Relaxed structures: I4/mmm Pt2Si(101) on P-6m2 WC(10-10)

3 cells of Pt2Si(101) on 5 of WC(10-10), with [1-1-1] along [1-213]; the film is strained by +2.1% and −4.5% in the plane and +1.5% along its normal. The learned potential PET-MAD placed the film on the substrate, for up to three pairs of terminations. DFT then relaxed up to 6 Å on each side of the interface, with the rest of the substrate held and the rest of the film rigid, and the same atoms of each slab alone.

The interface (25 C, 24 Pt, 12 Si and 25 W atoms), relaxed in r2SCAN+rVV10:
86
Lattice="2.8329 2.9049 0 -8.4986 5.8098 0 0 0 38.4" pbc="T T F"
W -2.835 2.905 7.226
W -0.002 2.905 7.226
W 2.83 2.904 7.226
W -5.668 5.809 7.226
W -2.835 5.809 7.226
C -1.42 1.452 7.952
C 1.413 1.452 7.952
C -4.253 4.357 7.952
C -1.42 4.357 7.952
C -4.253 7.262 7.952
W -0.001 1.452 9.657
W -5.667 4.357 9.657
W -2.834 4.357 9.657
W -0.001 4.357 9.657
W -5.667 7.262 9.657
C -1.421 2.905 10.513
C 1.411 2.905 10.513
C -7.087 5.81 10.513
C -4.254 5.81 10.513
C -1.422 5.81 10.513
W 0 0 12.187
W -2.833 2.905 12.187
W 0 2.905 12.187
W -5.666 5.81 12.187
W -2.833 5.81 12.187
C -1.416 1.452 13.025
C 1.416 1.452 13.025
C -4.249 4.357 13.025
C -1.416 4.357 13.025
C -4.249 7.262 13.025
W 0.003 1.464 14.708
W -5.67 4.348 14.69
W -2.83 4.353 14.699
W 0.006 4.364 14.71
W -5.668 7.262 14.7
C -4.247 2.905 15.526
C -7.086 5.809 15.537
C -4.258 5.799 15.518
C -1.399 2.912 15.551
C 1.423 2.911 15.558
W -2.838 2.907 17.216
W -8.486 5.807 17.219
W -5.665 5.796 17.19
W -2.84 5.803 17.19
W 0.002 2.905 17.262
C -4.269 4.303 17.939
C -1.417 4.43 17.919
C -4.296 7.232 17.902
C -6.99 7.251 17.925
C -1.388 1.476 17.956
Pt -5.529 7.125 19.622
Pt -1.612 5.865 19.651
Pt -0.748 2.021 19.853
Si -3.916 5.327 20.474
Si -0.12 4.282 20.632
Si -7.634 6.293 20.651
Pt -6.067 4.609 21.343
Pt -2.359 3.709 21.442
Pt 1.446 2.683 21.517
Pt -0.145 4.331 23.095
Pt -3.945 5.306 23.054
Pt -7.67 6.219 23.108
Si 1.431 2.687 23.937
Si -2.361 3.673 23.902
Si -6.102 4.598 23.876
Pt -0.774 2.023 24.747
Pt -1.718 5.896 24.747
Pt -5.495 6.865 24.747
Pt 1.544 2.725 26.397
Pt -2.233 3.694 26.397
Pt -6.011 4.662 26.397
Si -0.657 2.068 27.227
Si -4.434 3.037 27.227
Si -5.378 6.91 27.227
Pt -0.015 4.319 28.065
Pt -3.792 5.287 28.065
Pt -7.569 6.255 28.065
Pt -0.649 2.095 29.655
Pt -4.426 3.063 29.655
Pt -5.37 6.936 29.655
Si -0.023 4.38 30.628
Si -3.8 5.348 30.628
Si -7.577 6.316 30.628
Pt 1.555 2.749 31.16
Pt -2.222 3.717 31.16
Pt -5.999 4.686 31.16

The strained slab of I4/mmm Pt2Si(101) alone (24 Pt and 12 Si atoms), relaxed in r2SCAN+rVV10:
36
Lattice="2.8329 2.9049 0 -8.4986 5.8098 0 0 0 25.6" pbc="T T F"
Pt -0.721 1.991 7.204
Pt -1.665 5.864 7.204
Pt -5.442 6.832 7.204
Si -0.088 4.237 7.764
Si -3.865 5.205 7.764
Si -7.642 6.173 7.764
Pt 1.482 2.644 8.697
Pt -2.295 3.613 8.697
Pt -6.072 4.581 8.697
Pt -0.093 4.294 10.305
Pt -3.87 5.263 10.305
Pt -7.647 6.231 10.305
Si 1.481 2.673 11.143
Si -2.296 3.641 11.142
Si -6.074 4.609 11.143
Pt -0.72 2.019 11.977
Pt -1.664 5.892 11.977
Pt -5.441 6.861 11.977
Pt 1.598 2.721 13.627
Pt -2.179 3.69 13.627
Pt -5.956 4.658 13.627
Si -0.603 2.064 14.457
Si -4.38 3.032 14.457
Si -5.324 6.905 14.457
Pt 0.039 4.314 15.295
Pt -3.738 5.283 15.295
Pt -7.515 6.251 15.295
Pt -0.594 2.09 16.885
Pt -4.372 3.059 16.885
Pt -5.316 6.932 16.885
Si 0.032 4.375 17.858
Si -3.746 5.344 17.858
Si -7.523 6.312 17.858
Pt 1.609 2.745 18.389
Pt -2.168 3.713 18.389
Pt -5.945 4.682 18.389
